Relaxed crystal structures

Pd16AlBi7 (P4/mmm), relaxed in r2SCAN:
{"group": "P4/mmm", "cell": {"a": 7.117, "c": 8.597}, "sites": [["Al", "1a", 0, 0, 0], ["Bi", "2f", 0, 0.5, 0], ["Bi", "1c", 0.5, 0.5, 0], ["Bi", "4k", 0.2504, 0.2504, 0.5], ["Pd", "2g", 0, 0, 0.3338], ["Pd", "4i", 0, 0.5, 0.3293], ["Pd", "2h", 0.5, 0.5, 0.3235], ["Pd", "8r", 0.2295, 0.2295, 0.1629]]}

Pd16SiBi7 (I4/mmm), relaxed in r2SCAN:
{"group": "I4/mmm", "cell": {"a": 7.082, "c": 17.43}, "sites": [["Pd", "4e", 0, 0, 0.1816], ["Pd", "4e", 0, 0, 0.3469], ["Pd", "8g", 0, 0.5, 0.1643], ["Pd", "16m", 0.2116, 0.2116, 0.0805], ["Si", "2a", 0, 0, 0], ["Bi", "2b", 0, 0, 0.5], ["Bi", "4c", 0, 0.5, 0], ["Bi", "8f", 0.25, 0.25, 0.25]]}

Pd16AlBi7 (I4mm), relaxed in r2SCAN:
{"group": "I4mm", "cell": {"a": 7.097, "c": 17.308}, "sites": [["Al", "2a", 0, 0, 0.0068], ["Bi", "2a", 0, 0, 0.4987], ["Bi", "4b", 0, 0.5, 0.0002], ["Bi", "8c", 0.2491, 0.2491, 0.2499], ["Pd", "2a", 0, 0, 0.1714], ["Pd", "2a", 0, 0, 0.3424], ["Pd", "2a", 0, 0, 0.6549], ["Pd", "2a", 0, 0, 0.821], ["Pd", "4b", 0, 0.5, 0.1649], ["Pd", "4b", 0, 0.5, 0.336], ["Pd", "8c", 0.2293, 0.2293, 0.0821], ["Pd", "8c", 0.2157, 0.2157, 0.9194]]}

Pd16BeBi7 (P-1), relaxed in r2SCAN:
{"group": "P-1", "cell": {"a": 6.95, "b": 7.862, "c": 8.984, "alpha": 107.28, "beta": 107.71, "gamma": 97.05}, "sites": [["Pd", "2i", 0.0206, 0.9999, 0.2776], ["Pd", "2i", 0.1101, 0.3663, 0.5317], ["Pd", "2i", 0.1416, 0.3115, 0.1949], ["Pd", "2i", 0.2334, 0.7118, 0.3623], ["Pd", "2i", 0.2438, 0.7929, 0.0781], ["Pd", "2i", 0.3493, 0.1161, 0.9975], ["Pd", "2i", 0.4265, 0.1264, 0.3249], ["Pd", "2i", 0.4987, 0.5339, 0.1783], ["Be", "1a", 0, 0, 0], ["Bi", "1h", 0.5, 0.5, 0.5], ["Bi", "2i", 0.139, 0.382, 0.8987], ["Bi", "2i", 0.2429, 0.7422, 0.7583], ["Bi", "2i", 0.3198, 0.0985, 0.6056]]}

Pd16BeBi7 (P-1), relaxed in PBEsol:
{"group": "P-1", "cell": {"a": 6.924, "b": 7.764, "c": 8.805, "alpha": 106.95, "beta": 107.17, "gamma": 96.85}, "sites": [["Pd", "2i", 0.0205, 0.9996, 0.277], ["Pd", "2i", 0.1107, 0.3655, 0.5326], ["Pd", "2i", 0.1402, 0.3144, 0.1941], ["Pd", "2i", 0.237, 0.7149, 0.3664], ["Pd", "2i", 0.2444, 0.7962, 0.078], ["Pd", "2i", 0.3542, 0.1218, 0.9939], ["Pd", "2i", 0.4212, 0.1268, 0.3232], ["Pd", "2i", 0.4936, 0.535, 0.175], ["Be", "1a", 0, 0, 0], ["Bi", "1h", 0.5, 0.5, 0.5], ["Bi", "2i", 0.1352, 0.3861, 0.8938], ["Bi", "2i", 0.2441, 0.7421, 0.755], ["Bi", "2i", 0.3214, 0.0986, 0.6092]]}

Pd15CuBeBi7 (P1), relaxed in r2SCAN:
{"group": "P1", "cell": {"a": 6.968, "b": 7.918, "c": 8.817, "alpha": 106.96, "beta": 108.36, "gamma": 96.6}, "sites": [["Be", "1a", -0.0006, -0.0011, -0.0028], ["Cu", "1a", 0.4031, 0.1278, 0.3095], ["Pd", "1a", 0.5828, 0.8699, 0.671], ["Pd", "1a", 0.0322, 1.001, 0.2849], ["Pd", "1a", 0.982, 0.0024, 0.719], ["Pd", "1a", 0.108, 0.3696, 0.5378], ["Pd", "1a", 0.8804, 0.6356, 0.468], ["Pd", "1a", 0.1398, 0.3085, 0.1949], ["Pd", "1a", 0.8696, 0.6871, 0.8108], ["Pd", "1a", 0.2266, 0.7044, 0.3668], ["Pd", "1a", 0.7389, 0.2655, 0.6103], ["Pd", "1a", 0.2589, 0.8045, 0.0914], ["Pd", "1a", 0.7545, 0.2062, 0.9175], ["Pd", "1a", 0.3526, 0.1187, 1], ["Pd", "1a", 0.6579, 0.8867, 0.0064], ["Pd", "1a", 0.4892, 0.5215, 0.1676], ["Pd", "1a", 0.504, 0.4712, 0.8212], ["Bi", "1a", 0.4975, 0.4984, 0.4991], ["Bi", "1a", 0.1248, 0.383, 0.8867], ["Bi", "1a", 0.8606, 0.617, 0.1054], ["Bi", "1a", 0.2484, 0.7476, 0.7583], ["Bi", "1a", 0.7575, 0.2569, 0.2452], ["Bi", "1a", 0.3299, 0.1029, 0.6156], ["Bi", "1a", 0.6581, 0.8934, 0.3761]]}

NiPd15BeBi7 (P1), relaxed in r2SCAN:
{"group": "P1", "cell": {"a": 6.921, "b": 7.864, "c": 8.86, "alpha": 107.06, "beta": 107.92, "gamma": 96.46}, "sites": [["Be", "1a", -0.003, -0.0023, -0.005], ["Ni", "1a", 0.4193, 0.1341, 0.3171], ["Pd", "1a", 0.5831, 0.8654, 0.6709], ["Pd", "1a", 0.0328, 0.0025, 0.28], ["Pd", "1a", 0.9834, 0.0018, 0.7195], ["Pd", "1a", 0.1064, 0.3706, 0.5363], ["Pd", "1a", 0.88, 0.6388, 0.4676], ["Pd", "1a", 0.1393, 0.3078, 0.1947], ["Pd", "1a", 0.8699, 0.682, 0.81], ["Pd", "1a", 0.2302, 0.7058, 0.3659], ["Pd", "1a", 0.7502, 0.2732, 0.6248], ["Pd", "1a", 0.2582, 0.8097, 0.0911], ["Pd", "1a", 0.7521, 0.2014, 0.9203], ["Pd", "1a", 0.3519, 0.1197, 0.0016], ["Pd", "1a", 0.6555, 0.8826, 0.0061], ["Pd", "1a", 0.4903, 0.5282, 0.171], ["Pd", "1a", 0.503, 0.4694, 0.8223], ["Bi", "1a", 0.496, 0.4908, 0.4964], ["Bi", "1a", 0.1309, 0.3822, 0.89], ["Bi", "1a", 0.8625, 0.6155, 0.1056], ["Bi", "1a", 0.2481, 0.7484, 0.7583], ["Bi", "1a", 0.7528, 0.2574, 0.2473], ["Bi", "1a", 0.3325, 0.1009, 0.603], ["Bi", "1a", 0.6591, 0.9027, 0.3789]]}

Pd15BeZnBi7 (P1), relaxed in r2SCAN:
{"group": "P1", "cell": {"a": 7.032, "b": 7.985, "c": 8.756, "alpha": 106.68, "beta": 108.78, "gamma": 96.69}, "sites": [["Be", "1a", -0.0096, 0.0031, -0.0044], ["Zn", "1a", 0.382, 0.1197, 0.2996], ["Pd", "1a", 0.5827, 0.8744, 0.6697], ["Pd", "1a", 0.03, -0.0003, 0.29], ["Pd", "1a", 0.98, 0.0034, 0.7188], ["Pd", "1a", 0.1097, 0.3692, 0.5413], ["Pd", "1a", 0.8798, 0.6316, 0.4705], ["Pd", "1a", 0.1395, 0.3096, 0.1957], ["Pd", "1a", 0.8724, 0.6968, 0.8161], ["Pd", "1a", 0.2213, 0.6999, 0.3698], ["Pd", "1a", 0.7221, 0.2493, 0.5902], ["Pd", "1a", 0.2624, 0.7989, 0.0955], ["Pd", "1a", 0.7537, 0.2095, 0.915], ["Pd", "1a", 0.3518, 0.1168, 0.0001], ["Pd", "1a", 0.6577, 0.8895, 0.008], ["Pd", "1a", 0.4871, 0.5131, 0.1637], ["Pd", "1a", 0.5049, 0.475, 0.821], ["Bi", "1a", 0.502, 0.5062, 0.5045], ["Bi", "1a", 0.1175, 0.3818, 0.883], ["Bi", "1a", 0.8599, 0.6167, 0.1049], ["Bi", "1a", 0.2489, 0.7476, 0.759], ["Bi", "1a", 0.7618, 0.2578, 0.2464], ["Bi", "1a", 0.3306, 0.1071, 0.6291], ["Bi", "1a", 0.6597, 0.8812, 0.3708]]}

Pd16BBi7 (P1), relaxed in r2SCAN:
{"group": "P1", "cell": {"a": 7.658, "b": 8.267, "c": 8.346, "alpha": 112.95, "beta": 109, "gamma": 97.24}, "sites": [["B", "1a", -0.1196, 0.0055, -0.0271], ["Pd", "1a", 0.409, 0.1115, 0.2737], ["Pd", "1a", 0.6057, 0.8342, 0.6339], ["Pd", "1a", 0.0134, -0.0097, 0.236], ["Pd", "1a", 0.9821, 0.0188, 0.7707], ["Pd", "1a", 0.1133, 0.3747, 0.5317], ["Pd", "1a", 0.8785, 0.6636, 0.4854], ["Pd", "1a", 0.1195, 0.2704, 0.1531], ["Pd", "1a", 0.864, 0.7131, 0.851], ["Pd", "1a", 0.2177, 0.6607, 0.4236], ["Pd", "1a", 0.7684, 0.2882, 0.6329], ["Pd", "1a", 0.2476, 0.7465, 0.1307], ["Pd", "1a", 0.7323, 0.1967, 0.9114], ["Pd", "1a", 0.3878, 0.1672, 0.9557], ["Pd", "1a", 0.6198, 0.901, 0.0017], ["Pd", "1a", 0.4811, 0.542, 0.2375], ["Pd", "1a", 0.5139, 0.4813, 0.8772], ["Bi", "1a", 0.478, 0.4708, 0.5378], ["Bi", "1a", 0.1525, 0.3816, 0.8775], ["Bi", "1a", 0.8894, 0.5919, 0.1225], ["Bi", "1a", 0.2192, 0.7886, 0.8076], ["Bi", "1a", 0.7451, 0.2906, 0.2773], ["Bi", "1a", 0.359, 0.0526, 0.5722], ["Bi", "1a", 0.693, 0.9087, 0.3656]]}

Pd15CuBeBi7 (P1), relaxed in r2SCAN:
{"group": "P1", "cell": {"a": 7.604, "b": 8.445, "c": 8.289, "alpha": 115.26, "beta": 109.34, "gamma": 95.64}, "sites": [["Be", "1a", 0.8965, -0.004, 0.9484], ["Pd", "1a", 0.407, 0.1049, 0.2639], ["Cu", "1a", 0.6394, 0.8267, 0.6342], ["Pd", "1a", 0.0063, 1.0018, 0.2444], ["Pd", "1a", 0.9833, 0.0279, 0.7208], ["Pd", "1a", 0.1356, 0.3914, 0.5374], ["Pd", "1a", 0.8806, 0.6432, 0.4933], ["Pd", "1a", 0.1233, 0.2796, 0.145], ["Pd", "1a", 0.8566, 0.6855, 0.8529], ["Pd", "1a", 0.2554, 0.683, 0.4714], ["Pd", "1a", 0.7864, 0.2812, 0.6122], ["Pd", "1a", 0.2388, 0.7543, 0.157], ["Pd", "1a", 0.7217, 0.185, 0.8705], ["Pd", "1a", 0.3977, 0.1783, 0.9607], ["Pd", "1a", 0.6061, 0.887, -0.0322], ["Pd", "1a", 0.4876, 0.5538, 0.2477], ["Pd", "1a", 0.5287, 0.4895, 0.8858], ["Bi", "1a", 0.4972, 0.466, 0.5365], ["Bi", "1a", 0.1654, 0.3944, 0.8789], ["Bi", "1a", 0.9051, 0.5753, 0.1403], ["Bi", "1a", 0.2067, 0.8165, 0.8382], ["Bi", "1a", 0.7662, 0.2619, 0.2533], ["Bi", "1a", 0.3516, 0.0509, 0.5645], ["Bi", "1a", 0.6843, 0.8982, 0.3407]]}
